Relaxed structures from a DFT study of a 5-layer stack of BN in Ab Ca Ac Ca Ab stacking; sites lettered from the bottom, anions in capitals

They can include metastable forms, forms that only their symmetry keeps from distorting, and reference structures, such as a clean host or a free molecule. Many lattices were held, and may come from another functional.

A free-standing sheet (5 B and 5 N atoms), relaxed in r2SCAN+rVV10:
10
Lattice="2.1632 -1.2489 0 2.1632 1.2489 0 0 0 27" pbc="T T F"
N 0 0 6.955
B 1.442 0 6.957
B 0 0 10.231
N 2.884 0 10.231
N 0 0 13.5
B 2.884 0 13.5
B 0 0 16.769
N 2.884 0 16.769
N 0 0 20.045
B 1.442 0 20.043

A free-standing sheet (5 B and 5 N atoms), relaxed in rev-vdW-DF2:
10
Lattice="2.1726 -1.2544 0 2.1726 1.2544 0 0 0 27" pbc="T T F"
N 0 0 6.96
B 1.448 0 6.961
B 0 0 10.229
N 2.897 0 10.229
N 0 0 13.5
B 2.897 0 13.5
B 0 0 16.771
N 2.897 0 16.771
N 0 0 20.04
B 1.448 0 20.039

A free-standing sheet (5 B and 5 N atoms), relaxed in optB86b-vdW:
10
Lattice="2.1739 -1.2551 0 2.1739 1.2551 0 0 0 27" pbc="T T F"
N 0 0 6.985
B 1.449 0 6.986
B 0 0 10.241
N 2.899 0 10.241
N 0 0 13.5
B 2.899 0 13.5
B 0 0 16.759
N 2.899 0 16.759
N 0 0 20.015
B 1.449 0 20.014

A free-standing sheet (5 B and 5 N atoms), relaxed in LDA:
10
Lattice="2.156 -1.2447 0 2.156 1.2447 0 0 0 27" pbc="T T F"
N 0 0 7.028
B 1.437 0 7.029
B 0 0 10.252
N 2.875 0 10.252
N 0 0 13.5
B 2.875 0 13.5
B 0 0 16.748
N 2.875 0 16.748
N 0 0 19.972
B 1.437 0 19.971
